Relaxed structures: GaAs0.5Sb0.5/AlAs on In0.49Ga0.51As(110)

Each layer is strained to the substrate's lattice, and an alloy is one quasirandom cell.

Bulk GaAs0.5Sb0.5, strained in its (110) plane (8 As, 16 Ga and 8 Sb atoms), relaxed in r2SCAN+rVV10:
32
Lattice="8.2929 0 0 0 11.728 0 0 0 8.3313" pbc="T T T"
Ga 4.038 0.003 0.935
Ga 0.008 5.764 0.946
Ga 0.095 0.103 1.033
As 2.044 4.344 1.014
As 6.255 4.342 1.004
Ga 4.147 5.662 1.035
As 2.034 10.318 0.998
Sb 6.245 10.303 1.008
Ga 6.33 2.934 3.013
Ga 2.069 8.911 3.007
As 0.037 1.519 3.088
Sb 4.123 1.509 3.098
Ga 1.975 3.026 3.121
Sb 0.034 7.285 3.1
Sb 4.106 7.278 3.089
Ga 6.216 8.798 3.129
Ga 0.007 0.206 5.206
As 2.032 4.34 5.239
Sb 6.246 4.352 5.23
Ga 4.026 5.76 5.207
Sb 2.044 10.311 5.235
Sb 6.255 10.31 5.248
Ga 4.147 0.109 5.328
Ga 0.107 5.864 5.315
As 0.027 1.517 7.319
As 4.114 1.521 7.332
Ga 2.064 2.933 7.3
As 0.043 7.269 7.329
Sb 4.118 7.277 7.319
Ga 6.337 8.684 7.295
Ga 6.223 2.842 7.388
Ga 1.969 8.797 7.394

A superlattice of the two layers (32 Al, 48 As, 32 Ga and 16 Sb atoms), relaxed in r2SCAN:
128
Lattice="8.2929 0 0 0 11.728 0 0 0 32.4093" pbc="T T T"
Ga 0.003 5.791 0.938
Ga 4.144 5.766 0.937
Ga 4.048 0.021 0.966
As 2.057 4.377 1.01
As 6.237 4.381 0.966
As 2.052 10.306 0.968
Sb 6.233 10.292 1.007
Ga 0.088 0.093 1.059
Ga 6.322 2.971 2.988
Ga 2.071 8.936 2.997
Sb 4.123 1.536 3.111
As 0.038 1.55 3.083
Ga 1.985 3.063 3.123
Sb 0.041 7.299 3.103
Sb 4.103 7.296 3.064
Ga 6.218 8.806 3.136
Ga 0.005 0.241 5.203
As 2.03 4.358 5.249
Sb 6.249 4.374 5.216
Ga 4.025 5.775 5.186
Sb 2.04 10.339 5.225
Sb 6.258 10.334 5.249
Ga 4.146 0.132 5.336
Ga 0.109 5.886 5.321
As 0.024 1.539 7.319
As 4.118 1.541 7.339
Ga 2.063 2.95 7.307
As 0.044 7.292 7.335
Sb 4.12 7.298 7.301
Ga 6.339 8.709 7.301
Ga 6.224 2.872 7.378
Ga 1.971 8.821 7.383
Ga 4.039 0.025 9.274
As 2.045 4.367 9.346
As 6.253 4.367 9.329
Ga 0.008 5.786 9.287
As 2.033 10.339 9.323
Ga 0.088 0.121 9.359
Ga 4.146 5.687 9.357
Sb 6.241 10.314 9.361
Ga 6.328 2.957 11.336
Ga 2.071 8.932 11.332
As 0.038 1.55 11.402
Sb 4.123 1.531 11.437
Sb 0.039 7.301 11.446
Sb 4.102 7.29 11.425
Ga 1.978 3.053 11.452
Ga 6.215 8.808 11.49
Ga 0.004 0.242 13.509
As 2.027 4.359 13.582
Sb 6.248 4.373 13.553
Ga 4.03 5.781 13.555
Sb 2.038 10.339 13.553
Sb 6.26 10.34 13.599
Ga 4.147 0.131 13.664
Ga 0.099 5.898 13.677
As 0.012 1.5 15.641
Ga 2.068 2.933 15.629
As 4.133 1.506 15.691
Ga 6.223 2.873 15.71
As 0.025 7.315 15.698
Sb 4.135 7.318 15.66
Ga 1.98 8.819 15.706
Ga 6.327 8.787 15.706
Al 0.004 11.715 17.623
Al 4.142 11.695 17.629
As 2.058 4.376 17.651
As 6.24 4.376 17.681
Al 0.005 5.816 17.662
As 2.058 10.296 17.674
As 6.235 10.289 17.663
Al 4.147 5.736 17.755
As 4.149 1.459 19.61
As 8.292 1.458 19.615
Al 2.066 2.874 19.613
Al 6.228 2.879 19.636
As 4.148 7.333 19.643
As 8.292 7.334 19.614
Al 2.071 8.759 19.618
Al 6.223 8.766 19.616
As 2.075 4.397 21.573
As 6.218 4.399 21.591
Al 0 5.827 21.581
Al 4.146 5.831 21.605
As 2.075 10.257 21.589
As 6.218 10.259 21.586
Al 0.001 11.682 21.583
Al 4.146 11.689 21.581
As 0.001 1.464 23.55
As 4.146 1.467 23.547
Al 2.072 2.896 23.547
As 0.001 7.326 23.55
Al 6.22 8.755 23.549
Al 6.22 2.895 23.556
As 4.145 7.328 23.568
Al 2.073 8.757 23.558
As 2.072 4.39 25.522
As 6.221 4.393 25.526
Al 0.001 5.824 25.516
Al 4.145 5.822 25.526
As 2.072 10.263 25.523
As 6.22 10.265 25.505
Al 0 11.693 25.523
Al 4.146 11.691 25.514
As 4.148 1.458 27.485
As 8.291 1.456 27.504
Al 2.073 2.883 27.49
Al 6.22 2.89 27.494
As 4.147 7.333 27.482
As 8.291 7.331 27.478
Al 2.072 8.758 27.488
Al 6.22 8.763 27.465
As 2.074 4.394 29.45
Al 0.008 5.81 29.432
Al 4.138 5.818 29.436
As 6.218 10.254 29.435
As 6.217 4.397 29.457
As 2.075 10.256 29.463
Al 0.002 11.68 29.48
Al 4.144 11.686 29.456
Al 6.224 8.67 31.335
As 0.014 1.493 31.429
As 4.131 1.495 31.397
Al 2.069 2.905 31.427
Al 6.222 2.885 31.422
As 0.019 7.304 31.391
As 4.127 7.303 31.402
Al 2.067 8.756 31.431
